Relaxed surfaces of Zr2Fe3Al (P63/mmc)

Miller indices refer to the conventional cell with roughly a = 5.0 Å, c = 8.3 Å. A slab's termination, or an adsorbate's site, needn't be the most stable one. Unless it was free, the lattice is the bulk crystal's, which may come from another functional.

A (0001) slab (4 Al, 12 Fe and 8 Zr atoms, net moment 1.4 μB), relaxed in RPBE with the first 12 atoms held:
24
Lattice="5.0843 0 0 -2.5421 4.4031 0 0 0 29.9313" pbc="T T F"
Zr 0 2.935 6.43
Al 0 0 6.613
Zr 2.542 1.468 7.366
Fe 0 1.499 8.811
Fe -1.244 3.654 8.811
Fe 1.244 3.654 8.811
Zr 2.542 1.468 10.346
Al 0 0 10.889
Zr 0 2.935 11.432
Fe 1.313 0.758 12.944
Fe 3.771 0.758 12.944
Fe 2.542 2.887 12.944
Zr 0 2.935 14.469
Al 0 0 15.017
Zr 2.542 1.468 15.536
Fe 0 1.532 17.068
Fe -1.215 3.637 17.068
Fe 1.215 3.637 17.068
Zr 2.542 1.468 18.596
Al 0 0 19.067
Zr 0 2.935 19.78
Fe 1.3 0.75 21.072
Fe 3.785 0.75 21.072
Fe 2.542 2.902 21.072

A (0001) slab with F added as an adsorbate (12 Al, 1 F, 36 Fe and 24 Zr atoms, net moment 4.5 μB), relaxed in RPBE with the first 36 atoms held:
73
Lattice="0 8.8062 0 -7.6264 4.4031 0 0 0 29.9313" pbc="T T F"
Fe -1.3 0.751 6.349
Fe -2.542 2.901 6.349
Fe -6.326 5.154 6.349
Fe -3.843 5.154 6.349
Fe -1.242 5.154 6.349
Fe -5.084 7.305 6.349
Fe 0 7.305 6.349
Fe -6.385 9.557 6.349
Fe -3.784 9.557 6.349
Zr -5.084 2.935 7.651
Zr 0 2.935 7.651
Zr -2.542 7.338 7.651
Al 0 0 8.351
Al -2.542 4.403 8.351
Al -5.084 8.806 8.351
Zr -2.542 1.468 8.835
Zr -5.084 5.871 8.835
Zr 0 5.871 8.835
Fe 0 1.517 10.36
Fe -6.313 3.645 10.36
Fe -3.855 3.645 10.36
Fe -1.229 3.645 10.36
Fe -2.542 5.92 10.36
Fe -6.398 8.048 10.36
Fe -3.771 8.048 10.36
Fe -1.313 8.048 10.36
Fe -5.084 10.323 10.36
Zr -2.542 1.468 11.903
Zr -5.084 5.871 11.903
Zr 0 5.871 11.903
Al 0 0 12.423
Al -2.542 4.403 12.423
Al -5.084 8.806 12.423
Zr -5.084 2.935 12.944
Zr 0 2.935 12.944
Zr -2.542 7.338 12.944
Fe -1.313 0.76 14.485
Fe -2.543 2.892 14.486
Fe -6.315 5.163 14.485
Fe -3.853 5.163 14.482
Fe -1.231 5.164 14.485
Fe -5.084 7.295 14.486
Fe -0.001 7.296 14.484
Fe -6.396 9.568 14.485
Fe -3.774 9.566 14.483
Zr -5.085 2.942 16.01
Zr -0.001 2.942 16.008
Zr -2.543 7.345 16.01
Al -0.001 0.008 16.546
Al -2.542 4.409 16.545
Al -5.087 8.812 16.545
Zr -2.539 1.477 17.061
Zr -5.089 5.88 17.061
Zr -0.001 5.873 17.061
Fe -0.001 1.515 18.623
Fe -6.327 3.657 18.608
Fe -3.847 3.664 18.608
Fe -1.238 3.659 18.622
Fe -2.547 5.916 18.607
Fe -6.39 8.062 18.623
Fe -3.781 8.067 18.608
Fe -1.301 8.06 18.608
Fe -5.081 10.319 18.607
Zr -2.498 1.503 20.046
Zr 0 5.83 20.046
Zr -5.129 5.906 20.046
Al 0 0.006 20.777
Al -2.545 4.414 20.777
Al -5.082 8.818 20.777
Zr -5.084 2.945 20.973
Zr -2.543 7.348 20.973
Zr 0 2.944 21.441
F -0.001 2.946 23.379

A (0001) slab (12 Al, 36 Fe and 24 Zr atoms, net moment 3.9 μB), relaxed in RPBE with the first 36 atoms held:
72
Lattice="0 8.8062 0 -7.6264 4.4031 0 0 0 29.9313" pbc="T T F"
Fe -1.3 0.751 6.349
Fe -2.542 2.901 6.349
Fe -6.326 5.154 6.349
Fe -3.843 5.154 6.349
Fe -1.242 5.154 6.349
Fe -5.084 7.305 6.349
Fe 0 7.305 6.349
Fe -6.385 9.557 6.349
Fe -3.784 9.557 6.349
Zr -5.084 2.935 7.651
Zr 0 2.935 7.651
Zr -2.542 7.338 7.651
Al 0 0 8.351
Al -2.542 4.403 8.351
Al -5.084 8.806 8.351
Zr -2.542 1.468 8.835
Zr -5.084 5.871 8.835
Zr 0 5.871 8.835
Fe 0 1.517 10.36
Fe -6.313 3.645 10.36
Fe -3.855 3.645 10.36
Fe -1.229 3.645 10.36
Fe -2.542 5.92 10.36
Fe -6.398 8.048 10.36
Fe -3.771 8.048 10.36
Fe -1.313 8.048 10.36
Fe -5.084 10.323 10.36
Zr -2.542 1.468 11.903
Zr -5.084 5.871 11.903
Zr 0 5.871 11.903
Al 0 0 12.423
Al -2.542 4.403 12.423
Al -5.084 8.806 12.423
Zr -5.084 2.935 12.944
Zr 0 2.935 12.944
Zr -2.542 7.338 12.944
Fe -2.543 2.886 14.486
Fe -6.315 5.158 14.486
Fe -3.854 5.158 14.486
Fe -1.231 5.157 14.486
Fe -5.085 7.29 14.486
Fe -0.001 7.289 14.486
Fe -6.396 9.561 14.486
Fe -3.774 9.561 14.486
Fe -1.312 9.561 14.486
Zr -0.001 2.93 16.014
Zr -2.543 7.333 16.013
Zr -5.085 11.736 16.013
Al -2.543 4.398 16.548
Al -5.085 8.801 16.548
Al -0.001 8.801 16.548
Zr -5.086 5.866 17.066
Zr -0.001 5.865 17.066
Zr -2.543 10.269 17.066
Fe -0.001 1.496 18.621
Fe -3.842 3.647 18.619
Fe -1.243 3.646 18.62
Fe -2.545 5.895 18.619
Fe -6.385 8.049 18.621
Fe -1.299 8.048 18.619
Fe -3.786 8.051 18.619
Fe -5.083 10.298 18.62
Fe -6.329 12.451 18.619
Zr -5.087 5.863 20.06
Zr 0 5.861 20.06
Zr -2.54 10.266 20.06
Al -2.543 4.396 20.815
Al -5.084 8.799 20.815
Al 0 8.797 20.814
Zr 0 2.928 21.005
Zr -2.543 7.33 21.001
Zr -5.084 11.733 21
